Relaxed structures: I4mm Pb2ZrTiO6(110) [perovskite (100)] on Pm-3m SrTiO3(110)

2 cells of Pb2ZrTiO6(110) on 3 of SrTiO3(110), with [1-11] along [1-10]; the film is strained by +1.8% and −4.7% in the plane and +1.5% along its normal. The learned potential PET-MAD placed the film on the substrate, for up to three pairs of terminations. DFT then relaxed up to 6 Å on each side of the interface, with the rest of the substrate held and the rest of the film rigid, and the same atoms of each slab alone.

The interface (123 O, 20 Pb, 21 Sr, 31 Ti and 10 Zr atoms), relaxed in r2SCAN+rVV10:
205
Lattice="0 5.5182 0 -11.7059 0 0 0 0 51.84" pbc="T T F"
O -9.752 4.438 6.522
O -5.85 4.438 6.522
O -1.948 4.438 6.522
O -11.704 2.602 7.428
O -7.802 2.602 7.428
O -3.9 2.602 7.428
Sr -11.704 0.075 7.604
Sr -7.802 0.075 7.604
Sr -3.901 0.075 7.604
Ti -9.754 3.034 7.551
Ti -5.852 3.034 7.551
Ti -1.95 3.034 7.551
O -9.754 1.203 8.841
O -5.852 1.203 8.841
O -1.95 1.203 8.841
O -9.755 3.964 9.101
O -5.854 3.964 9.101
O -1.952 3.964 9.101
Ti -9.753 0.065 10.328
Ti -5.851 0.065 10.328
Ti -1.949 0.065 10.328
O -7.804 5.502 10.336
O -3.902 5.502 10.336
O 0 5.502 10.336
Sr -11.705 2.793 10.375
Sr -7.803 2.793 10.375
Sr -3.901 2.793 10.375
O -9.755 1.38 11.721
O -5.853 1.38 11.721
O -1.951 1.38 11.721
O -9.755 4.139 11.721
O -5.853 4.139 11.721
O -1.951 4.139 11.721
Sr -7.804 0 13.101
Sr -3.902 0 13.101
Sr 0 0 13.101
Ti -9.755 2.759 13.101
O -7.804 2.759 13.101
Ti -5.853 2.759 13.101
O -3.902 2.759 13.101
Ti -1.951 2.759 13.101
O 0 2.759 13.101
O -9.755 1.38 14.48
O -5.853 1.38 14.48
O -1.951 1.38 14.48
O -9.755 4.139 14.48
O -5.853 4.139 14.48
O -1.951 4.139 14.48
Ti -9.755 0 15.86
O -7.804 0 15.86
Ti -5.853 0 15.86
O -3.902 0 15.86
Ti -1.951 0 15.86
O 0 0 15.86
Sr -7.804 2.759 15.86
Sr -3.902 2.759 15.86
Sr 0 2.759 15.86
O -9.755 1.38 17.239
O -5.853 1.38 17.239
O -1.951 1.38 17.239
O -9.755 4.139 17.239
O -5.853 4.139 17.239
O -1.951 4.139 17.239
Sr -7.804 0 18.619
Sr -3.902 0 18.619
Sr 0 0 18.619
Ti -9.755 2.759 18.619
O -7.804 2.759 18.619
Ti -5.853 2.759 18.619
O -3.902 2.759 18.619
Ti -1.951 2.759 18.619
O 0 2.759 18.619
O -1.987 4.173 19.94
O -1.962 1.434 20.038
O -9.705 4.148 19.954
O -5.864 4.171 19.965
O -9.719 1.411 20.083
O -5.884 1.417 20.054
O -11.692 5.48 21.186
Ti -5.833 0.015 21.299
Sr -3.745 2.734 21.331
Sr -7.882 2.806 21.278
Ti -9.827 0.043 21.421
O -3.897 0.018 21.392
Sr -0.082 2.699 21.352
O -7.827 5.469 21.438
Ti -1.86 5.438 21.492
O -9.948 3.915 22.632
O -1.865 3.995 22.639
O -5.807 4.045 22.671
O -5.855 1.117 22.883
O -1.722 1.218 22.937
O -9.941 1.143 22.971
O -7.855 2.568 23.849
O -3.888 2.444 23.913
Ti -5.872 2.726 23.88
Sr -3.915 5.438 23.932
Sr -7.739 0.041 23.973
Ti -9.733 2.929 24.11
Ti -2.1 2.555 24.464
Sr -0.075 5.449 24.687
O -11.517 2.709 24.863
O -2.356 4.21 25.22
O -9.381 4.403 25.201
O -5.869 3.384 25.5
O -1.979 1.332 25.84
O -7.444 1.049 26.592
O -4.663 0.868 26.723
O -10.722 0.778 26.886
Ti -5.898 2.231 27.061
Ti -11.605 2.472 27.138
Zr -2.955 5.035 27.068
Zr -8.821 5.129 27.109
O -1.232 3.851 27.414
O -10.235 3.504 27.504
O -4.31 3.633 27.492
O -7.376 3.756 27.534
Pb -5.757 4.956 28.918
O -0.237 2.008 28.993
O -5.975 2.075 28.969
Pb -11.582 5.139 29.082
O -8.947 5.337 29.148
O -2.833 5.396 29.073
Pb -8.59 2.473 29.166
Pb -2.814 2.459 29.185
O -4.343 3.718 30.849
O -10.175 3.69 30.991
O -7.402 3.754 31
Zr -5.787 2.327 31.075
Zr -11.642 2.357 31.09
O -1.593 3.719 31.063
Ti -8.741 5.171 31.092
Ti -2.867 5.178 31.087
O -10.328 0.828 31.24
O -4.423 0.846 31.192
O -7.474 0.99 31.187
O -1.609 0.972 31.235
Pb -8.459 2.449 33.096
Pb -2.606 2.449 33.096
O -8.929 5.025 33.069
O -3.076 5.025 33.069
Pb -11.381 5.204 33.142
Pb -5.528 5.204 33.142
O -6.006 2.267 33.177
O -0.153 2.267 33.177
O -10.407 0.901 35.165
O -4.554 0.901 35.165
O -7.309 0.962 35.166
O -1.456 0.962 35.166
Ti -11.642 2.369 35.162
Ti -5.789 2.369 35.162
O -7.405 3.561 35.164
O -1.552 3.561 35.164
O -10.397 3.686 35.161
O -4.544 3.686 35.161
Zr -8.701 5.126 35.163
Zr -2.848 5.126 35.163
O -6.003 2.266 37.147
O -0.149 2.266 37.147
Pb -8.455 2.445 37.221
Pb -2.602 2.445 37.221
Pb -11.385 5.208 37.174
Pb -5.532 5.208 37.174
O -8.932 5.026 37.256
O -3.079 5.026 37.256
O -10.332 0.802 39.242
O -4.479 0.802 39.242
O -7.471 0.927 39.239
O -1.618 0.927 39.239
Zr -11.627 2.367 39.241
Zr -5.774 2.367 39.241
O -10.235 3.722 39.244
O -7.481 3.661 39.243
O -4.382 3.722 39.244
O -1.628 3.661 39.243
Ti -8.716 5.128 39.24
Ti -2.863 5.128 39.24
Pb -8.499 2.434 41.205
Pb -2.646 2.434 41.205
O -8.924 5.037 41.231
O -3.071 5.037 41.231
Pb -11.415 5.08 41.244
Pb -5.562 5.08 41.244
O -6.015 2.348 41.342
O -0.162 2.348 41.342
O -10.667 4.025 43.24
O -4.814 4.025 43.24
O -7.674 3.358 43.263
O -1.821 3.358 43.263
Zr -8.685 5.14 43.337
Zr -2.832 5.14 43.337
O -10.102 1.238 43.441
O -4.249 1.238 43.441
Ti -11.61 2.331 43.371
Ti -5.757 2.331 43.371
O -7.037 0.761 43.471
O -1.184 0.761 43.471
O -5.996 2.674 45.214
O -0.143 2.674 45.214
Pb -8.32 2.477 45.307
Pb -2.467 2.477 45.307
O -8.99 4.702 45.325
O -3.137 4.702 45.325
Pb -11.297 4.95 45.3
Pb -5.444 4.95 45.3

The strained slab of I4mm Pb2ZrTiO6(110) [perovskite (100)] alone (60 O, 20 Pb, 10 Ti and 10 Zr atoms), relaxed in r2SCAN+rVV10:
100
Lattice="0 5.5182 0 -11.7059 0 0 0 0 32" pbc="T T F"
O -1.364 0.976 6.774
O -4.501 0.944 6.881
O -4.486 3.712 6.906
O -1.403 3.674 6.858
O -7.283 0.976 6.972
O -10.304 3.64 7.014
O -7.281 3.643 6.958
Zr -8.784 5.074 6.989
Zr -2.835 5.125 7.026
O -10.294 0.984 7.078
Ti -5.732 2.345 7.083
Ti -0.115 2.345 7.115
Pb -5.809 5.117 8.533
Pb -8.691 2.316 8.614
Pb -11.465 5.13 8.822
O -5.843 2.31 8.896
O -0.2 2.298 8.931
O -8.806 5.068 8.974
O -2.913 5.1 8.974
Pb -2.837 2.431 9.249
O -4.257 3.617 10.929
O -10.168 3.698 10.936
O -10.357 0.782 10.983
O -4.479 0.787 11.027
O -7.507 1.004 11.005
O -1.694 1.03 11.009
Zr -5.829 2.349 10.999
Zr -11.598 2.367 11.027
O -1.562 3.746 11.02
Ti -8.69 5.109 10.997
Ti -2.905 5.137 11.031
O -7.366 3.777 11.092
Pb -8.456 2.453 13.001
Pb -2.603 2.453 13.001
O -8.926 5.029 12.974
O -3.073 5.029 12.974
Pb -11.379 5.208 13.047
Pb -5.526 5.208 13.047
O -6.003 2.271 13.082
O -0.15 2.271 13.082
O -10.405 0.906 15.069
O -4.552 0.906 15.069
O -7.306 0.967 15.07
O -1.453 0.967 15.07
Ti -11.64 2.373 15.067
Ti -5.787 2.373 15.067
O -7.402 3.565 15.069
O -1.549 3.565 15.069
O -10.394 3.69 15.066
O -4.542 3.69 15.066
Zr -8.698 5.13 15.068
Zr -2.845 5.13 15.068
O -6 2.27 17.052
O -0.147 2.27 17.052
Pb -8.452 2.449 17.125
Pb -2.599 2.449 17.125
Pb -11.383 5.212 17.079
Pb -5.53 5.212 17.079
O -8.93 5.03 17.16
O -3.077 5.03 17.16
O -10.329 0.806 19.147
O -4.476 0.806 19.147
O -7.468 0.931 19.144
O -1.615 0.931 19.144
Zr -11.625 2.371 19.146
Zr -5.772 2.371 19.146
O -10.232 3.726 19.149
O -7.478 3.665 19.148
O -4.379 3.726 19.149
O -1.625 3.665 19.148
Ti -8.713 5.132 19.145
Ti -2.86 5.132 19.145
Pb -8.496 2.438 21.11
Pb -2.643 2.438 21.11
O -8.922 5.041 21.136
O -3.069 5.041 21.136
Pb -11.413 5.084 21.148
Pb -5.56 5.084 21.148
O -6.012 2.352 21.247
O -0.159 2.352 21.247
O -10.665 4.029 23.145
O -4.812 4.029 23.145
O -7.672 3.362 23.168
O -1.819 3.362 23.168
Zr -8.683 5.145 23.241
Zr -2.83 5.145 23.241
O -10.1 1.242 23.346
O -4.247 1.242 23.346
Ti -11.607 2.336 23.276
Ti -5.754 2.336 23.276
O -7.035 0.766 23.375
O -1.182 0.766 23.375
O -5.993 2.678 25.119
O -0.14 2.678 25.119
Pb -8.318 2.481 25.211
Pb -2.465 2.481 25.211
O -8.987 4.707 25.23
O -3.134 4.707 25.23
Pb -11.294 4.954 25.205
Pb -5.441 4.954 25.205

The interface (123 O, 20 Pb, 21 Sr, 31 Ti and 10 Zr atoms), relaxed in r2SCAN+rVV10:
205
Lattice="0 5.5182 0 -11.7059 0 0 0 0 53.76" pbc="T T F"
O -9.752 4.438 7.222
O -5.85 4.438 7.222
O -1.948 4.438 7.222
O -11.704 2.602 8.128
O -7.802 2.602 8.128
O -3.9 2.602 8.128
Sr -11.704 0.075 8.304
Sr -7.802 0.075 8.304
Sr -3.901 0.075 8.304
Ti -9.754 3.034 8.251
Ti -5.852 3.034 8.251
Ti -1.95 3.034 8.251
O -9.754 1.203 9.541
O -5.852 1.203 9.541
O -1.95 1.203 9.541
O -9.755 3.964 9.801
O -5.854 3.964 9.801
O -1.952 3.964 9.801
Ti -9.753 0.065 11.028
Ti -5.851 0.065 11.028
Ti -1.949 0.065 11.028
O -7.804 5.502 11.036
O -3.902 5.502 11.036
O 0 5.502 11.036
Sr -11.705 2.793 11.074
Sr -7.803 2.793 11.074
Sr -3.901 2.793 11.074
O -9.755 1.38 12.421
O -5.853 1.38 12.421
O -1.951 1.38 12.421
O -9.755 4.139 12.421
O -5.853 4.139 12.421
O -1.951 4.139 12.421
Sr -7.804 0 13.8
Sr -3.902 0 13.8
Sr 0 0 13.8
Ti -9.755 2.759 13.8
O -7.804 2.759 13.8
Ti -5.853 2.759 13.8
O -3.902 2.759 13.8
Ti -1.951 2.759 13.8
O 0 2.759 13.8
O -9.755 1.38 15.18
O -5.853 1.38 15.18
O -1.951 1.38 15.18
O -9.755 4.139 15.18
O -5.853 4.139 15.18
O -1.951 4.139 15.18
Ti -9.755 0 16.559
O -7.804 0 16.559
Ti -5.853 0 16.559
O -3.902 0 16.559
Ti -1.951 0 16.559
O 0 0 16.559
Sr -7.804 2.759 16.559
Sr -3.902 2.759 16.559
Sr 0 2.759 16.559
O -9.755 1.38 17.939
O -5.853 1.38 17.939
O -1.951 1.38 17.939
O -9.755 4.139 17.939
O -5.853 4.139 17.939
O -1.951 4.139 17.939
Sr -7.804 0 19.319
Sr -3.902 0 19.319
Sr 0 0 19.319
Ti -9.755 2.759 19.319
O -7.804 2.759 19.319
Ti -5.853 2.759 19.319
O -3.902 2.759 19.319
Ti -1.951 2.759 19.319
O 0 2.759 19.319
O -1.946 4.137 20.626
O -9.731 4.188 20.616
O -5.88 4.169 20.628
O -9.759 1.43 20.788
O -5.849 1.417 20.782
O -1.95 1.396 20.788
Sr -7.788 2.773 21.962
Sr -3.877 2.755 22.01
Sr -0.044 2.758 22.007
O -3.897 5.447 22.013
O -0.004 5.45 22.029
Ti -9.806 0.029 22.076
Ti -5.805 0.03 22.096
O -7.803 5.516 22.114
Ti -1.96 0.034 22.166
O -1.964 3.848 23.239
O -9.745 3.859 23.208
O -5.849 3.865 23.238
O -9.855 1.062 23.675
O -5.745 1.07 23.673
O -1.965 1.099 23.673
O -7.804 2.465 24.726
Ti -9.734 2.872 24.69
Ti -5.878 2.896 24.745
Sr -7.815 5.481 24.664
Ti -1.946 2.979 24.812
O -3.898 2.61 25.029
O -0.005 2.611 24.957
Sr -11.593 0.05 25.249
Sr -4.001 0.059 25.284
O -1.942 4.428 25.824
O -9.6 4.21 25.857
O -6.03 4.246 25.869
Pb -10.214 3.179 28.105
O -11.006 5.412 28.091
Pb -7.187 5.397 28.096
O -4.811 5.418 28.108
Pb -4.343 3.061 28.257
O -7.873 3.219 28.275
Pb -1.648 5.5 28.343
O -2.038 3.186 28.36
Zr -10.576 0.252 30.133
O -8.926 1.397 30.086
O -6.128 1.836 30.103
Ti -7.66 2.888 30.117
Zr -4.718 0.234 30.202
O -3.087 1.387 30.167
O -0.31 1.805 30.21
Ti -1.781 2.911 30.218
O -9.527 4.034 30.182
O -6.63 4.614 30.167
O -3.673 4.004 30.27
O -0.798 4.584 30.287
O -7.883 3.046 32.143
Pb -7.459 0.132 32.213
O -2.055 2.989 32.194
O -10.774 0.111 32.259
O -4.964 0.109 32.283
Pb -1.565 0.178 32.272
Pb -4.54 3.041 32.318
Pb -10.367 3.074 32.264
Ti -10.591 0.223 34.268
Ti -4.738 0.223 34.268
O -6.354 1.415 34.27
O -0.501 1.415 34.27
O -9.346 1.54 34.267
O -3.493 1.54 34.267
Zr -7.65 2.98 34.269
Zr -1.797 2.98 34.269
O -9.356 4.274 34.271
O -6.257 4.335 34.272
O -3.503 4.274 34.271
O -0.405 4.335 34.272
O -10.804 0.12 36.253
O -4.951 0.12 36.253
Pb -7.404 0.299 36.326
Pb -1.551 0.299 36.326
Pb -10.334 3.062 36.28
Pb -4.481 3.062 36.28
O -7.881 2.88 36.362
O -2.028 2.88 36.362
Zr -10.576 0.221 38.347
Zr -4.723 0.221 38.347
O -6.43 1.514 38.349
O -0.577 1.514 38.349
O -9.184 1.575 38.35
O -3.331 1.575 38.35
Ti -7.665 2.982 38.346
Ti -1.812 2.982 38.346
O -9.28 4.174 38.348
O -3.427 4.174 38.348
O -6.42 4.299 38.345
O -0.567 4.299 38.345
O -7.878 2.879 40.331
O -2.025 2.879 40.331
O -10.808 0.121 40.44
O -4.955 0.121 40.44
Pb -7.408 0.303 40.359
Pb -1.555 0.303 40.359
Pb -10.33 3.058 40.405
Pb -4.477 3.058 40.405
Ti -10.615 0.209 42.398
Ti -4.762 0.209 42.398
O -6.395 1.373 42.37
O -0.542 1.373 42.37
O -9.452 1.676 42.423
O -3.599 1.676 42.423
Zr -7.646 2.964 42.399
Zr -1.794 2.964 42.399
O -9.254 4.397 42.38
O -3.401 4.397 42.38
O -6.117 4.226 42.487
O -0.264 4.226 42.487
Pb -10.506 2.981 44.338
Pb -4.653 2.981 44.338
O -10.681 0.219 44.428
O -4.829 0.219 44.428
O -7.866 2.934 44.487
O -2.013 2.934 44.487
Pb -7.681 0.185 44.853
Pb -1.828 0.185 44.853
Ti -7.742 2.945 46.308
Ti -1.889 2.945 46.308
Zr -10.648 0.202 46.389
Zr -4.795 0.202 46.389
O -6.401 4.325 46.448
O -0.548 4.325 46.448
O -9.157 1.611 46.513
O -6.394 1.602 46.465
O -3.304 1.611 46.513
O -0.541 1.602 46.465
O -9.169 4.303 46.472
O -3.316 4.303 46.472

The strained slab of I4mm Pb2ZrTiO6(110) [perovskite (100)] alone (60 O, 20 Pb, 10 Ti and 10 Zr atoms), relaxed in r2SCAN+rVV10:
100
Lattice="0 5.5182 0 -11.7059 0 0 0 0 32" pbc="T T F"
O -10.893 0.567 6.84
O -5.04 0.566 6.84
Pb -7.336 0.322 6.867
Pb -1.482 0.322 6.867
Pb -10.224 2.797 6.864
Pb -4.371 2.796 6.865
O -7.885 2.597 6.951
O -2.032 2.598 6.951
O -6.121 4.014 8.718
O -0.268 4.014 8.718
O -8.922 4.5 8.723
O -3.07 4.499 8.723
Zr -10.572 0.14 8.83
Zr -4.719 0.14 8.83
Ti -7.644 2.941 8.789
Ti -1.791 2.941 8.789
O -6.695 1.24 8.923
O -0.842 1.241 8.923
O -9.553 1.903 8.888
O -3.699 1.902 8.888
O -7.899 2.853 10.819
O -2.046 2.853 10.819
O -10.81 0.216 10.931
O -4.957 0.216 10.931
Pb -7.462 0.255 10.926
Pb -1.609 0.255 10.925
Pb -10.374 2.907 10.948
Pb -4.521 2.907 10.948
Ti -10.599 0.226 12.922
Ti -4.746 0.226 12.922
O -6.362 1.419 12.924
O -0.509 1.419 12.924
O -9.354 1.544 12.921
O -3.501 1.544 12.921
Zr -7.658 2.984 12.923
Zr -1.805 2.984 12.923
O -9.364 4.277 12.925
O -6.265 4.338 12.926
O -3.511 4.277 12.925
O -0.412 4.338 12.926
O -10.812 0.124 14.907
O -4.959 0.124 14.907
Pb -10.342 3.066 14.934
Pb -4.489 3.066 14.934
Pb -7.412 0.303 14.981
Pb -1.559 0.303 14.981
O -7.889 2.884 15.016
O -2.036 2.884 15.016
Zr -10.584 0.224 17.001
Zr -4.731 0.224 17.001
O -6.438 1.518 17.003
O -0.585 1.518 17.003
O -9.192 1.579 17.004
O -3.339 1.579 17.004
Ti -7.673 2.986 17
Ti -1.82 2.986 17
O -9.288 4.178 17.002
O -3.435 4.178 17.002
O -6.427 4.303 16.999
O -0.574 4.303 16.999
Pb -7.415 0.306 19.013
Pb -1.563 0.306 19.013
O -7.886 2.883 18.986
O -2.033 2.883 18.986
O -10.816 0.125 19.094
O -4.963 0.125 19.094
Pb -10.338 3.062 19.059
Pb -4.485 3.062 19.059
O -6.403 1.377 21.024
O -0.55 1.377 21.024
O -9.261 4.401 21.035
O -3.408 4.401 21.035
Ti -10.623 0.213 21.053
Ti -4.77 0.213 21.053
O -9.46 1.679 21.077
O -3.607 1.679 21.077
Zr -7.654 2.968 21.053
Zr -1.802 2.968 21.053
O -6.125 4.229 21.141
O -0.272 4.229 21.141
Pb -10.514 2.985 22.992
Pb -4.661 2.985 22.992
O -10.689 0.223 23.082
O -4.836 0.223 23.082
O -7.874 2.937 23.141
O -2.021 2.937 23.141
Pb -7.689 0.189 23.507
Pb -1.836 0.189 23.507
Zr -10.655 0.205 25.044
Zr -4.803 0.205 25.044
Ti -7.749 2.948 24.962
Ti -1.897 2.948 24.962
O -6.402 1.606 25.119
O -0.549 1.606 25.119
O -9.177 4.307 25.126
O -6.409 4.329 25.102
O -3.324 4.307 25.126
O -0.556 4.329 25.102
O -9.165 1.615 25.167
O -3.312 1.615 25.167
